Relaxed structures from a DFT study of interstitial O in amorphous In-Ga-Zn oxide (In:Ga:Zn = 1:3:6)

They can include metastable forms and reference structures, such as a clean host or a free molecule. Learned potentials proposed many of the starting structures, and made any amorphous part.

A periodic cell (Ga21In7O85Zn42), relaxed in r2SCAN:
155
Lattice="12.3624 0 0 0 12.3624 0 0 0 12.3624" pbc="T T T"
Zn 10.455 8.354 0.121
O 4.175 10.738 0.106
Zn 11.268 3.11 0.172
Ga 6.574 3.885 0.421
In 2.884 8.177 0.507
O 8.608 8.502 0.736
Ga 5.583 9.624 0.716
O 7.389 2.279 0.818
Zn 10.718 12.224 0.763
Ga 1.238 0.913 0.922
O 7.27 5.51 0.923
Zn 6.173 0.725 1.114
Zn 8.444 10.476 1.113
O 6.632 11.134 1.059
O 2.381 3.618 1.172
Zn 3.405 5.263 1.163
O 0.14 11.781 1.162
Zn 9.938 5.543 1.343
O 9.907 3.611 1.391
O 12.021 5.496 1.46
O 2.911 0.729 1.605
O 5.078 4.173 1.585
O 0.13 2.164 1.733
O 11.641 8.717 1.704
Ga 3.341 11.305 1.662
Ga 0.39 7.152 1.837
O 4.554 8.531 1.778
O 2.108 9.879 1.755
O 9.281 0.413 1.939
Ga 8.869 2.257 1.948
O 2.336 6.656 2.043
Ga 0.326 10.191 2.054
Zn 3.879 2.502 2.173
Zn 0.786 4.148 2.21
Ga 6.085 5.527 2.55
Zn 8.4 8.004 2.586
O 5.554 1.411 2.888
O 9.51 6.456 3.046
O 6.731 7.173 3.124
O 8.752 9.903 3.173
O 4.333 11.123 3.187
O 7.183 4.378 3.509
Ga 0.114 1.913 3.591
Zn 4.135 9.224 3.586
O 8.612 2.159 3.812
O 0.334 7.162 3.759
O 12.239 10.357 3.867
In 9.126 0.082 3.991
Zn 2.344 6.636 3.976
Ga 5.235 0.036 4.149
Zn 6.692 2.609 4.071
O 3.526 2.961 4.084
O 0.185 3.701 4.055
O 4.792 5.77 4.058
O 1.34 0.687 4.188
Ga 8.332 5.584 4.271
Zn 10.383 9.55 4.259
O 11.001 1.235 4.43
Zn 11.052 6.426 4.537
Zn 7.394 10.012 4.578
O 7.039 11.987 4.626
O 2.711 8.45 4.723
Zn 0.745 8.843 4.707
O 5.699 9.152 4.781
Zn 10.102 2.985 4.903
Ga 5.856 7.224 4.871
Ga 2.757 1.528 5.045
Ga 3.946 4.451 5.072
Zn 12.07 11.959 5.087
O 9.77 4.877 5.158
O 10.082 11.2 5.327
O 2.428 5.401 5.415
O 10.361 8.08 5.503
O 4.173 0.513 5.591
O 7.427 6.501 5.607
O 6.652 2.238 5.961
In 0.796 4.266 6.035
O 1.835 2.462 6.343
O 4.826 7.476 6.448
Zn 7.207 0.459 6.481
O 11.975 5.933 6.458
Zn 8.596 7.702 6.546
O 7.778 9.452 6.499
Ga 2.847 8.366 6.6
O 0.804 8.967 6.681
O 10.853 3.21 6.801
O 4.495 4.172 6.908
In 5.626 9.498 7.027
Zn 9.334 10.531 7.048
O 0.035 12.047 7.029
Zn 10.224 5.152 7.114
O 9.778 2.323 7.35
O 3.521 9.947 7.254
Ga 6.067 3.205 7.367
In 11.442 7.796 7.44
O 5.998 11.579 7.472
Zn 4.299 6.083 7.635
O 8.717 12.318 7.631
Zn 1.128 1.189 7.685
Ga 0.311 10.407 7.833
Zn 4.462 0.343 7.888
Zn 10.634 0.591 7.954
O 9.612 6.851 7.962
O 2.688 7.136 7.953
O 7.457 4.215 8.11
O 10.889 9.795 8.111
Zn 2.9 3.235 8.223
O 1.226 4.29 8.219
O 2.865 1.315 8.502
Zn 1.218 6.153 8.517
O 5.584 2.016 8.685
Ga 8.927 3.277 8.786
O 12.092 1.775 8.888
Zn 7.346 11.469 8.865
O 5.445 8.957 9.098
O 10.23 4.499 9.177
Zn 12.03 3.661 9.295
O 5.062 5.891 9.398
O 12.194 7.063 9.407
In 3.347 9.98 9.361
O 1.225 10.193 9.372
Zn 6.973 5.474 9.461
O 8.457 9.982 9.481
O 10.647 12.033 9.731
O 4.127 11.82 9.784
Zn 9.855 6.391 9.939
Zn 7.171 8.707 10.007
Ga 10.207 10.238 10.009
O 8.25 2.315 10.162
O 3.207 3.474 10.289
O 7.905 6.854 10.307
Ga 6.335 1.962 10.379
O 7.012 0.076 10.522
Zn 12.158 0.799 10.53
Zn 3.274 1.153 10.458
Zn 4.682 7.589 10.484
Zn 0.688 8.569 10.511
Ga 4.434 4.733 10.723
O 2.971 8.529 10.805
In 9.052 0.532 10.932
O 6.125 3.899 10.981
O 11.251 9.185 10.989
O 0.067 4.041 11.253
Zn 5.316 11.79 11.294
O 1.489 1.267 11.472
O 5.071 1.404 11.728
Zn 1.83 3.329 11.653
Zn 12.207 5.933 11.694
O 6.095 8.457 11.735
O 10.779 1.391 11.841
O 3.999 6.078 11.891
O 10.299 6.404 11.893
O 9.514 11.149 12.018
Zn 7.523 7.105 12.237
O 0.925 7.468 12.286

A periodic cell (Ga21In7O85Zn42), relaxed in HSE06:
155
Lattice="12.3624 0 0 0 12.3624 0 0 0 12.3624" pbc="T T T"
Zn 10.458 8.363 0.115
O 4.172 10.753 0.1
Zn 11.26 3.096 0.166
Ga 6.564 3.891 0.428
In 2.864 8.204 0.507
O 8.611 8.492 0.733
Ga 5.568 9.63 0.7
O 7.387 2.299 0.843
Zn 10.704 12.244 0.784
Ga 1.237 0.906 0.926
O 7.264 5.508 0.924
O 6.621 11.131 1.045
Zn 6.181 0.732 1.119
Zn 8.425 10.458 1.118
O 2.38 3.631 1.182
Zn 3.401 5.277 1.16
O 0.128 11.791 1.177
Zn 9.946 5.545 1.341
O 9.915 3.614 1.393
O 12.029 5.508 1.469
O 2.906 0.728 1.606
O 5.076 4.188 1.593
O 0.141 2.164 1.738
O 11.659 8.723 1.695
O 2.102 9.899 1.739
Ga 3.347 11.31 1.657
Ga 0.398 7.161 1.837
O 4.529 8.557 1.762
O 9.281 0.444 1.966
Ga 8.865 2.278 1.962
O 2.335 6.677 2.038
Ga 0.327 10.201 2.053
Zn 3.874 2.513 2.184
Zn 0.775 4.144 2.215
Ga 6.093 5.522 2.56
Zn 8.376 7.992 2.578
O 5.558 1.417 2.894
O 9.502 6.459 3.038
O 6.695 7.183 3.106
O 8.736 9.876 3.175
O 4.339 11.134 3.18
O 7.197 4.383 3.513
Ga 0.122 1.906 3.591
Zn 4.151 9.237 3.586
O 8.626 2.181 3.826
O 0.339 7.171 3.757
O 12.244 10.352 3.864
In 9.126 0.113 3.999
Zn 2.347 6.651 3.973
Ga 5.237 0.043 4.143
Zn 6.702 2.613 4.084
O 3.534 2.957 4.099
O 0.178 3.689 4.066
O 4.811 5.757 4.078
O 1.346 0.69 4.19
Zn 10.379 9.556 4.237
Ga 8.356 5.575 4.267
O 11.011 1.235 4.423
Zn 11.059 6.44 4.537
Zn 7.39 10.026 4.585
O 7.046 12.002 4.618
O 2.723 8.453 4.729
Zn 0.757 8.849 4.71
O 5.701 9.151 4.788
Zn 10.128 3.001 4.893
Ga 5.868 7.223 4.869
Ga 2.759 1.528 5.049
Ga 3.953 4.449 5.079
O 9.808 4.899 5.147
Zn 12.07 11.959 5.081
O 10.074 11.208 5.294
O 2.428 5.387 5.386
O 10.381 8.092 5.502
O 4.171 0.508 5.578
O 7.449 6.507 5.579
O 6.643 2.238 5.973
In 0.813 4.269 6.025
O 1.823 2.46 6.333
Zn 7.195 0.452 6.483
O 11.996 5.923 6.484
O 4.855 7.478 6.451
Zn 8.607 7.699 6.534
O 7.777 9.443 6.5
Ga 2.853 8.367 6.599
O 0.806 8.964 6.681
O 10.769 3.182 6.813
O 4.498 4.169 6.913
In 5.628 9.488 7.033
Zn 9.338 10.529 7.012
O 0.037 12.035 7.024
Zn 10.237 5.149 7.122
O 3.528 9.931 7.268
O 9.755 2.324 7.405
Ga 6.066 3.201 7.379
In 11.44 7.799 7.431
O 5.995 11.563 7.47
Zn 4.317 6.09 7.634
O 8.719 12.296 7.609
Zn 1.119 1.19 7.677
Ga 0.321 10.4 7.824
Zn 4.464 0.333 7.897
O 2.689 7.115 7.917
Zn 10.625 0.587 7.966
O 9.623 6.854 7.952
O 7.451 4.203 8.134
O 10.895 9.799 8.092
Zn 2.892 3.23 8.231
O 1.219 4.279 8.21
O 2.86 1.312 8.49
Zn 1.202 6.149 8.464
O 5.589 2.011 8.694
Ga 8.917 3.28 8.825
O 12.092 1.766 8.892
Zn 7.362 11.458 8.85
O 5.445 8.953 9.096
O 10.227 4.497 9.188
Zn 12.031 3.654 9.302
O 5.052 5.882 9.404
O 12.205 7.085 9.367
In 3.349 9.974 9.364
O 1.233 10.187 9.36
Zn 6.952 5.461 9.484
O 8.457 9.972 9.49
O 10.624 12.027 9.738
O 4.109 11.813 9.781
Zn 9.851 6.388 9.937
Zn 7.169 8.694 10.004
Ga 10.212 10.224 9.962
O 8.253 2.303 10.191
O 3.205 3.463 10.296
O 7.904 6.843 10.307
Zn 3.257 1.145 10.444
Ga 6.344 1.951 10.383
O 7.021 0.067 10.505
Zn 12.146 0.796 10.534
Zn 4.678 7.582 10.499
Zn 0.67 8.567 10.498
Ga 4.428 4.722 10.723
O 2.985 8.543 10.815
In 9.046 0.507 10.945
O 6.117 3.895 10.992
O 11.238 9.195 10.975
O 0.071 4.037 11.26
Zn 5.316 11.794 11.277
O 1.486 1.262 11.48
O 5.097 1.394 11.733
Zn 1.83 3.32 11.666
Zn 12.209 5.925 11.721
O 6.093 8.456 11.737
O 10.77 1.384 11.835
O 3.987 6.062 11.879
O 10.309 6.409 11.891
O 9.505 11.165 12.058
Zn 7.521 7.104 12.236
O 0.929 7.473 12.28

A periodic cell (Ga21In7O85Zn42, charge -1, net moment 1 μB), relaxed in r2SCAN:
155
Lattice="12.3624 0 0 0 12.3624 0 0 0 12.3624" pbc="T T T"
Zn 11.254 3.067 0.224
Zn 10.546 8.236 0.153
O 4.305 10.835 0.282
Ga 6.433 3.872 0.373
In 2.821 8.287 0.578
O 7.257 2.317 0.836
Ga 5.644 9.617 0.835
Ga 1.215 0.925 0.899
O 7.223 5.438 0.929
O 8.733 8.281 0.862
Zn 10.595 12.249 0.866
O 0.114 11.805 0.982
O 2.391 3.606 1.105
Zn 3.409 5.263 1.147
Zn 8.696 10.225 1.259
O 6.86 10.901 1.347
O 9.89 3.639 1.409
Zn 10.029 5.545 1.356
Zn 6.764 0.453 1.506
O 12.079 5.475 1.456
O 2.873 0.729 1.617
O 5.029 4.14 1.634
O 8.913 0.599 1.744
O 1.949 9.961 1.737
O 0.099 2.159 1.75
O 4.478 8.597 1.837
O 11.688 8.611 1.751
Ga 3.27 11.296 1.763
Ga 0.451 7.117 1.876
Ga 8.707 2.464 2.025
Zn 3.926 2.412 2.125
O 2.378 6.665 2.06
Ga 0.074 10.289 2.082
Zn 0.847 4.111 2.186
O 10.402 10.966 2.333
Ga 6.127 5.431 2.588
Zn 8.411 7.742 2.714
O 5.589 1.291 2.912
O 6.631 7.133 3.07
O 9.608 6.229 3.19
O 4.204 11.109 3.325
O 7.286 4.232 3.447
O 8.649 9.516 3.405
Ga 0.042 1.948 3.628
Zn 4.165 9.197 3.68
O 0.411 7.099 3.802
In 9.21 12.311 3.774
O 8.553 2.016 3.851
O 0.286 3.723 4.019
Zn 2.421 6.619 3.993
O 12.332 10.322 3.978
Zn 6.638 2.503 4.095
O 3.545 2.886 4.062
O 4.896 5.639 4.138
O 1.278 0.693 4.184
Zn 10.414 9.579 4.231
Ga 5.212 12.337 4.231
Ga 8.479 5.274 4.38
O 10.966 1.209 4.469
Zn 11.099 6.466 4.576
O 7.03 11.93 4.635
Zn 0.792 8.798 4.705
Zn 7.38 9.982 4.725
O 2.755 8.393 4.825
O 5.703 9.077 4.842
Ga 5.958 7.142 4.892
Ga 2.706 1.5 5.036
Ga 3.952 4.362 5.074
Zn 12.031 11.935 5.123
O 10.009 11.191 5.337
Zn 9.724 2.551 5.36
O 9.76 4.486 5.404
O 2.476 5.374 5.415
O 7.6 6.426 5.503
O 10.421 8.102 5.529
O 4.134 0.522 5.645
O 6.68 2.194 5.975
In 0.796 4.318 5.974
O 1.771 2.463 6.319
O 11.869 5.899 6.417
Zn 7.221 0.377 6.491
Zn 8.635 7.692 6.506
O 5.142 7.346 6.556
O 7.777 9.4 6.617
Ga 2.672 8.431 6.7
O 0.784 8.97 6.727
O 4.451 4.103 6.919
In 5.633 9.386 7.111
Zn 9.332 10.521 7.107
O 0.009 12.035 7.055
Zn 10.142 5.152 7.173
O 9.763 2.356 7.266
Ga 6.044 3.173 7.35
O 3.539 9.9 7.317
In 11.426 7.793 7.494
O 5.965 11.515 7.495
Zn 4.326 6.046 7.613
Zn 1.079 1.18 7.688
O 8.647 12.253 7.717
Zn 4.44 0.314 7.884
O 2.704 7.074 7.909
Ga 0.243 10.423 7.905
Zn 10.506 0.678 7.983
O 9.59 6.873 8.002
O 7.405 4.215 8.086
O 1.117 4.282 8.149
Zn 2.841 3.242 8.152
O 10.864 9.776 8.162
O 2.826 1.319 8.47
O 5.576 1.959 8.624
Ga 8.885 3.188 8.637
Zn 1.258 6.111 8.571
O 12.048 1.788 8.892
Zn 7.247 11.461 8.962
O 10.191 4.468 9.07
O 5.432 8.965 9.208
Zn 11.983 3.658 9.319
O 5.059 5.943 9.394
O 12.238 7.053 9.41
In 3.378 9.99 9.428
O 1.235 10.158 9.393
Zn 6.953 5.45 9.474
O 8.406 9.998 9.566
O 4.11 11.829 9.822
O 10.602 12.063 9.75
Zn 9.802 6.345 9.957
O 8.214 2.325 10.104
Zn 7.168 8.69 10.091
O 3.061 3.671 10.151
Ga 10.114 10.303 10.203
Ga 6.27 1.994 10.334
Zn 3.209 1.19 10.395
O 7.882 6.821 10.357
Zn 12.099 0.793 10.546
Zn 0.664 8.577 10.536
O 6.925 0.126 10.635
Zn 4.703 7.594 10.591
Ga 4.389 4.77 10.662
O 6.088 3.938 10.917
O 3.003 8.57 10.888
In 8.977 0.572 10.976
O 11.219 9.155 11.014
O 0.015 3.999 11.259
O 1.442 1.303 11.444
O 4.828 1.608 11.505
Zn 5.175 12.022 11.451
Zn 1.823 3.33 11.604
Zn 12.259 5.894 11.698
O 6.135 8.447 11.849
O 10.73 1.347 11.91
O 4.056 6.069 11.906
O 10.343 6.316 11.867
O 9.457 11.13 11.98
Zn 7.513 7.053 12.299
O 0.942 7.441 12.272

A periodic cell (Ga21In7O85Zn42, charge -1, net moment 1 μB), relaxed in HSE06:
155
Lattice="12.3624 0 0 0 12.3624 0 0 0 12.3624" pbc="T T T"
Zn 10.567 8.247 0.135
Zn 11.239 3.05 0.217
O 4.318 10.838 0.245
Ga 6.431 3.884 0.38
In 2.849 8.233 0.55
O 8.739 8.283 0.831
Ga 5.628 9.612 0.811
Ga 1.162 0.871 0.936
O 7.255 2.344 0.853
O 7.223 5.445 0.925
Zn 10.515 12.222 0.865
O 2.407 3.6 1.128
Zn 8.614 10.222 1.112
Zn 3.418 5.256 1.173
O -0.001 11.809 1.188
Zn 10.06 5.538 1.345
O 6.826 10.906 1.331
O 9.898 3.643 1.417
Zn 6.801 0.469 1.528
O 12.102 5.479 1.451
O 2.84 0.703 1.618
O 5.04 4.157 1.653
O 11.728 8.63 1.721
O 2.012 9.95 1.678
Ga 3.315 11.296 1.73
O 8.911 0.64 1.762
O 0.106 2.17 1.751
O 4.477 8.594 1.815
Ga 0.464 7.118 1.864
Ga 8.704 2.488 2.04
Zn 3.906 2.406 2.133
O 2.38 6.667 2.069
Ga 0.208 10.227 2.089
Zn 0.847 4.104 2.193
O 10 10.799 2.491
Ga 6.152 5.424 2.602
Zn 8.414 7.714 2.663
O 5.587 1.295 2.913
O 6.636 7.126 3.068
O 9.643 6.236 3.166
O 4.231 11.102 3.296
O 7.336 4.229 3.425
O 8.635 9.402 3.524
Ga 0.04 1.95 3.622
Zn 4.176 9.191 3.668
O 0.402 7.122 3.79
In 9.171 12.334 3.807
O 8.554 2.028 3.873
O 12.334 10.342 3.942
O 0.296 3.716 4.03
Zn 2.388 6.647 4.008
Zn 6.642 2.515 4.096
O 3.561 2.879 4.077
O 1.274 0.709 4.191
O 4.963 5.608 4.188
Ga 5.198 12.346 4.22
Ga 8.533 5.271 4.347
Zn 10.417 9.59 4.311
O 10.962 1.214 4.448
Zn 11.117 6.455 4.597
O 7.018 11.939 4.631
Zn 0.757 8.811 4.716
O 2.739 8.416 4.828
Zn 7.331 10.008 4.755
Ga 6.014 7.12 4.91
O 5.684 9.042 4.857
Ga 2.703 1.504 5.04
Ga 3.964 4.357 5.082
Zn 12.028 11.948 5.114
Zn 9.757 2.576 5.352
O 9.827 4.514 5.379
O 2.48 5.358 5.375
O 10.012 11.223 5.365
O 7.677 6.426 5.462
O 4.114 0.5 5.628
O 10.468 8.085 5.569
O 6.631 2.195 5.972
In 0.82 4.311 5.974
O 1.776 2.466 6.321
O 11.922 5.899 6.448
Zn 7.189 0.387 6.502
Zn 8.65 7.695 6.509
O 5.337 7.301 6.629
O 7.781 9.398 6.622
Ga 2.624 8.488 6.693
O 0.766 9.007 6.725
O 4.437 4.109 6.932
O 0.017 12.043 7.047
In 5.642 9.362 7.123
Zn 9.318 10.538 7.118
Zn 10.177 5.166 7.17
O 9.743 2.377 7.258
O 3.559 9.891 7.326
Ga 6.027 3.178 7.352
In 11.422 7.809 7.516
O 5.958 11.497 7.491
Zn 4.34 6.071 7.599
Zn 1.076 1.193 7.685
O 8.631 12.275 7.715
O 2.709 7.08 7.825
Zn 4.435 0.305 7.893
Ga 0.23 10.447 7.915
Zn 10.496 0.7 7.967
O 9.606 6.873 8.009
O 7.386 4.217 8.082
O 1.133 4.281 8.149
Zn 2.846 3.239 8.183
O 10.863 9.789 8.169
O 2.817 1.317 8.483
Zn 1.263 6.124 8.499
O 5.572 1.961 8.623
Ga 8.87 3.205 8.628
O 12.043 1.801 8.88
Zn 7.249 11.459 8.955
O 10.189 4.464 9.064
O 5.433 8.976 9.213
Zn 11.994 3.667 9.324
O 5.012 5.936 9.411
O 12.281 7.084 9.376
In 3.381 9.99 9.427
O 1.248 10.166 9.376
Zn 6.901 5.44 9.473
O 8.409 9.99 9.549
O 10.591 12.073 9.723
O 4.103 11.821 9.81
Zn 9.775 6.319 9.957
O 8.2 2.347 10.094
Zn 7.177 8.677 10.07
O 3.051 3.651 10.193
Ga 10.111 10.316 10.178
Ga 6.263 1.999 10.33
O 7.864 6.8 10.344
Zn 3.2 1.17 10.406
Zn 12.081 0.816 10.534
Zn 0.664 8.587 10.527
O 6.948 0.141 10.62
Zn 4.709 7.599 10.576
Ga 4.356 4.774 10.688
In 8.993 0.602 10.939
O 6.056 3.945 10.934
O 3.014 8.575 10.877
O 11.227 9.195 11.01
O 0.027 3.992 11.265
Zn 5.2 12.016 11.414
O 1.419 1.247 11.485
O 4.833 1.591 11.494
Zn 1.812 3.282 11.642
Zn 12.273 5.885 11.702
O 6.142 8.447 11.838
O 10.719 1.361 11.874
O 4.022 6.08 11.922
O 10.362 6.328 11.856
O 9.439 11.15 11.932
Zn 7.508 7.047 12.282
O 0.961 7.435 12.265

A periodic cell (Ga21In7O85Zn42, charge -2), relaxed in r2SCAN:
155
Lattice="12.3624 0 0 0 12.3624 0 0 0 12.3624" pbc="T T T"
Zn 11.259 3.077 0.218
Zn 10.542 8.243 0.184
O 4.3 10.835 0.3
Ga 6.433 3.901 0.378
In 2.798 8.346 0.596
O 7.236 2.339 0.818
Ga 5.656 9.613 0.832
Zn 10.66 12.207 0.795
Ga 1.234 0.915 0.868
O 7.221 5.461 0.948
O 8.737 8.298 0.891
O 0.233 11.753 0.861
O 2.388 3.63 1.088
Zn 3.401 5.288 1.123
Zn 8.755 10.261 1.341
O 6.871 10.881 1.344
O 9.89 3.631 1.41
Zn 10.011 5.542 1.389
Zn 6.768 0.432 1.54
O 12.07 5.491 1.474
O 2.896 0.751 1.602
O 5.019 4.158 1.63
O 8.829 0.568 1.697
O 0.112 2.146 1.735
O 11.707 8.633 1.749
O 4.495 8.582 1.83
O 1.964 9.95 1.82
Ga 3.256 11.311 1.777
Ga 0.447 7.138 1.889
Ga 8.713 2.42 1.976
O 2.367 6.68 2.041
Zn 3.934 2.426 2.121
Ga 0.038 10.348 2.114
Zn 0.843 4.111 2.173
O 10.51 11.044 2.359
Ga 6.103 5.448 2.596
Zn 8.401 7.773 2.741
O 5.584 1.301 2.913
O 6.627 7.135 3.101
O 9.569 6.224 3.226
O 4.204 11.126 3.332
O 8.657 9.546 3.409
O 7.222 4.259 3.507
Ga 0.052 1.939 3.611
Zn 4.157 9.212 3.66
In 9.294 12.293 3.712
O 8.583 2.012 3.817
O 0.41 7.096 3.812
O 0.289 3.716 4.006
Zn 2.431 6.605 3.975
O 0.011 10.319 4.025
Zn 6.671 2.483 4.085
O 3.539 2.904 4.058
O 4.826 5.682 4.114
O 1.297 0.696 4.167
Ga 5.214 12.348 4.239
Zn 10.423 9.588 4.261
Ga 8.414 5.305 4.428
O 10.989 1.22 4.488
Zn 11.085 6.473 4.566
O 7.021 11.943 4.633
Zn 0.829 8.795 4.728
Zn 7.378 10.001 4.707
O 2.772 8.372 4.8
Ga 5.894 7.175 4.891
O 5.69 9.104 4.85
Ga 2.709 1.51 5.028
Ga 3.94 4.377 5.072
Zn 12.039 11.925 5.136
Zn 9.707 2.547 5.354
O 9.679 4.482 5.438
O 2.457 5.38 5.428
O 10.013 11.213 5.356
O 10.391 8.082 5.537
O 4.138 0.543 5.65
O 7.504 6.439 5.569
O 6.713 2.193 5.974
In 0.78 4.309 5.968
O 1.773 2.464 6.319
O 11.836 5.871 6.397
Zn 7.25 0.366 6.472
O 4.927 7.399 6.5
Zn 8.619 7.697 6.517
O 7.763 9.407 6.613
Ga 2.799 8.325 6.678
O 0.835 8.889 6.745
O 4.472 4.109 6.904
In 5.631 9.426 7.102
Zn 9.338 10.511 7.114
O 0.067 11.996 7.056
Zn 10.118 5.145 7.186
O 9.777 2.342 7.265
Ga 6.061 3.168 7.342
O 3.527 9.878 7.311
In 11.426 7.774 7.471
O 5.967 11.537 7.499
Zn 4.344 6.025 7.642
Zn 1.086 1.163 7.681
O 8.649 12.249 7.721
Zn 4.444 0.325 7.887
Ga 0.283 10.366 7.879
Zn 10.503 0.662 7.997
O 9.581 6.871 8.005
O 2.713 7.04 7.981
Zn 2.827 3.245 8.146
O 7.422 4.205 8.088
O 1.097 4.272 8.141
O 10.888 9.76 8.123
O 2.832 1.323 8.466
O 5.574 1.97 8.623
Ga 8.896 3.167 8.638
Zn 1.246 6.096 8.597
O 12.055 1.774 8.881
Zn 7.253 11.476 8.967
O 10.189 4.457 9.079
O 5.444 8.944 9.181
Zn 11.975 3.644 9.322
O 5.122 5.946 9.388
O 12.191 7.008 9.413
In 3.371 9.956 9.418
O 1.229 10.108 9.405
Zn 7.01 5.44 9.488
O 8.404 9.988 9.514
O 4.095 11.805 9.818
O 10.594 12.054 9.758
Zn 9.858 6.379 9.965
O 8.21 2.305 10.097
O 3.06 3.718 10.12
Zn 7.179 8.681 10.072
Ga 10.079 10.308 10.229
Ga 6.268 1.992 10.336
Zn 3.195 1.164 10.386
O 7.917 6.825 10.368
Zn 12.089 0.794 10.548
Zn 0.612 8.559 10.533
O 6.912 0.122 10.644
Ga 4.418 4.77 10.639
Zn 4.731 7.589 10.616
O 6.106 3.934 10.916
O 3.055 8.573 10.917
In 8.963 0.572 11.028
O 11.147 9.083 10.97
O 0.024 4.013 11.255
O 1.45 1.337 11.417
O 4.805 1.608 11.479
Zn 5.157 12.019 11.454
Zn 1.838 3.346 11.583
Zn 12.25 5.898 11.722
O 6.158 8.454 11.837
O 10.721 1.384 11.88
O 4.1 6.053 11.891
O 10.333 6.311 11.9
O 9.443 11.097 11.962
Zn 7.548 7.071 12.306
O 0.941 7.455 12.25

A periodic cell (Ga21In7O85Zn42, charge -2), relaxed in HSE06:
155
Lattice="12.3624 0 0 0 12.3624 0 0 0 12.3624" pbc="T T T"
Zn 11.252 3.061 0.227
Zn 10.547 8.24 0.171
O 4.31 10.85 0.302
Ga 6.434 3.894 0.376
In 2.783 8.361 0.6
O 7.237 2.343 0.836
Ga 5.645 9.618 0.835
Zn 10.625 12.208 0.802
Ga 1.229 0.905 0.873
O 7.233 5.445 0.933
O 8.745 8.286 0.886
O 0.198 11.769 0.877
O 2.4 3.638 1.103
Zn 3.415 5.296 1.145
O 9.894 3.624 1.427
Zn 10.029 5.531 1.363
Zn 8.738 10.243 1.355
O 6.864 10.876 1.351
O 12.088 5.494 1.463
Zn 6.785 0.427 1.572
O 2.884 0.739 1.606
O 5.034 4.165 1.642
O 8.834 0.59 1.728
O 0.125 2.149 1.737
O 11.718 8.631 1.735
O 4.468 8.608 1.827
O 1.949 9.967 1.79
Ga 3.26 11.305 1.776
Ga 0.454 7.141 1.874
Ga 8.697 2.443 2.009
Zn 3.929 2.423 2.134
O 2.372 6.695 2.05
Ga 0.022 10.35 2.097
Zn 0.847 4.112 2.177
O 10.475 11.02 2.357
Ga 6.146 5.417 2.606
Zn 8.404 7.751 2.74
O 5.583 1.295 2.927
O 6.622 7.119 3.073
O 9.62 6.225 3.193
O 4.192 11.12 3.336
O 8.635 9.516 3.426
O 7.308 4.218 3.452
Ga 0.068 1.942 3.609
Zn 4.171 9.205 3.675
In 9.31 12.302 3.711
O 8.593 1.993 3.847
O 0.415 7.112 3.797
O 0.306 3.712 4.01
Zn 2.408 6.631 3.99
O 0.005 10.341 4
Zn 6.684 2.472 4.099
O 3.552 2.888 4.074
O 1.302 0.702 4.173
O 4.925 5.622 4.17
Ga 5.197 12.343 4.243
Zn 10.403 9.603 4.253
Ga 8.508 5.255 4.371
O 11.005 1.219 4.471
Zn 11.106 6.487 4.576
O 6.995 11.934 4.636
Zn 0.814 8.815 4.688
Zn 7.348 9.997 4.709
O 2.767 8.382 4.839
Ga 5.985 7.131 4.901
O 5.683 9.053 4.857
Ga 2.706 1.511 5.041
Ga 3.958 4.36 5.081
Zn 12.046 11.932 5.133
O 10.01 11.227 5.342
Zn 9.743 2.534 5.365
O 9.773 4.469 5.408
O 2.47 5.356 5.382
O 7.639 6.418 5.475
O 10.428 8.097 5.539
O 4.119 0.525 5.651
O 6.673 2.188 5.981
In 0.798 4.316 5.957
O 1.755 2.467 6.312
O 11.882 5.892 6.413
Zn 7.213 0.351 6.475
Zn 8.633 7.696 6.496
O 5.267 7.314 6.603
O 7.77 9.398 6.609
Ga 2.642 8.443 6.704
O 0.782 8.964 6.724
O 4.449 4.1 6.922
In 5.642 9.368 7.118
Zn 9.323 10.522 7.097
O 0.043 12.02 7.061
Zn 10.151 5.155 7.171
O 9.751 2.349 7.277
Ga 6.041 3.165 7.35
O 3.549 9.871 7.332
In 11.406 7.803 7.48
O 5.954 11.496 7.5
Zn 4.35 6.059 7.616
Zn 1.068 1.188 7.687
O 8.634 12.25 7.713
Zn 4.435 0.304 7.884
O 2.707 7.051 7.862
Ga 0.237 10.409 7.908
Zn 10.481 0.674 8.009
O 9.59 6.867 7.994
O 7.397 4.203 8.091
O 1.102 4.275 8.133
O 10.866 9.775 8.126
Zn 2.832 3.245 8.151
O 2.821 1.323 8.455
Zn 1.247 6.111 8.523
O 5.572 1.958 8.622
Ga 8.877 3.183 8.64
O 12.039 1.783 8.894
Zn 7.248 11.468 8.96
O 10.181 4.46 9.067
O 5.421 8.954 9.211
Zn 11.978 3.654 9.324
O 5.06 5.936 9.399
O 12.236 7.06 9.361
In 3.384 9.962 9.435
O 1.242 10.112 9.381
Zn 6.946 5.449 9.475
O 8.387 9.985 9.54
O 4.075 11.81 9.815
O 10.571 12.06 9.765
Zn 9.804 6.352 9.955
O 8.201 2.313 10.097
O 3.052 3.687 10.14
Zn 7.157 8.681 10.089
Ga 6.262 1.989 10.331
Ga 10.049 10.323 10.253
Zn 3.191 1.183 10.375
O 7.884 6.813 10.36
Zn 0.604 8.574 10.525
O 6.917 0.13 10.634
Zn 12.072 0.806 10.558
Zn 4.712 7.58 10.638
Ga 4.394 4.754 10.652
O 6.085 3.93 10.922
O 3.048 8.591 10.929
In 8.953 0.584 11.019
O 11.15 9.121 10.977
O 0.02 4.011 11.261
O 1.442 1.33 11.428
Zn 5.152 12.024 11.435
O 4.808 1.606 11.472
Zn 1.827 3.337 11.607
Zn 12.255 5.894 11.729
O 10.699 1.384 11.879
O 4.076 6.04 11.893
O 10.342 6.313 11.873
O 6.147 8.446 11.856
O 9.412 11.118 11.965
O 0.946 7.456 12.248
Zn 7.538 7.069 12.31
